Relaxed structures from a DFT study of gaseous AlMe(tBu); name: (tert-butyl)(methyl)aluminium

They can include metastable forms and fragments. An ion may have rearranged or come apart. Learned potentials proposed many of the starting structures.

The neutral form of AlMe(tBu) (1 Al, 5 C and 12 H atoms, doublet), relaxed in ωB97X-D3(BJ):
18
pbc="F F F"
Al 0.345 -0.282 1.654
C -1.382 0.265 2.435
H -2.223 -0.109 1.823
H -1.449 1.368 2.432
H -1.535 -0.071 3.472
C -0.024 1.261 -0.738
C 0.488 -0.135 -0.342
C 1.911 -0.339 -0.875
C -0.446 -1.206 -0.935
H 0.611 2.067 -0.329
H -1.056 1.439 -0.389
H -0.027 1.379 -1.839
H 2.611 0.414 -0.475
H 1.935 -0.258 -1.979
H 2.311 -1.331 -0.607
H -0.116 -2.23 -0.683
H -1.486 -1.093 -0.585
H -0.467 -1.137 -2.04

The cation of AlMe(tBu) (1 Al, 5 C and 12 H atoms, charge +1, singlet), relaxed in ωB97X-D3(BJ):
18
pbc="F F F"
Al -0.489 0.127 1.219
C -1.198 0.314 2.982
H -2.176 -0.189 3.064
H -1.335 1.379 3.236
H -0.516 -0.132 3.726
C -0.068 1.233 -1.366
C 0.233 -0.062 -0.58
C 1.758 -0.287 -0.476
C -0.445 -1.273 -1.256
H 0.405 2.122 -0.917
H -1.149 1.426 -1.468
H 0.339 1.131 -2.387
H 2.28 0.561 -0.002
H 2.171 -0.393 -1.493
H 2.014 -1.207 0.075
H -0.249 -2.22 -0.727
H -1.536 -1.148 -1.355
H -0.039 -1.383 -2.276

The anion of AlMe(tBu) (1 Al, 5 C and 12 H atoms, charge -1, singlet), relaxed in ωB97X-D3(BJ):
18
pbc="F F F"
Al 0.84 -0.44 1.658
C -0.961 0.128 2.457
H -1.85 -0.181 1.871
H -0.975 1.239 2.5
H -1.094 -0.229 3.494
C -0.185 1.273 -0.58
C 0.43 -0.111 -0.366
C 1.709 -0.227 -1.199
C -0.56 -1.187 -0.822
H 0.48 2.077 -0.209
H -1.148 1.379 -0.051
H -0.374 1.486 -1.658
H 2.456 0.531 -0.901
H 1.512 -0.094 -2.289
H 2.191 -1.212 -1.063
H -0.161 -2.206 -0.653
H -1.519 -1.118 -0.279
H -0.791 -1.11 -1.91
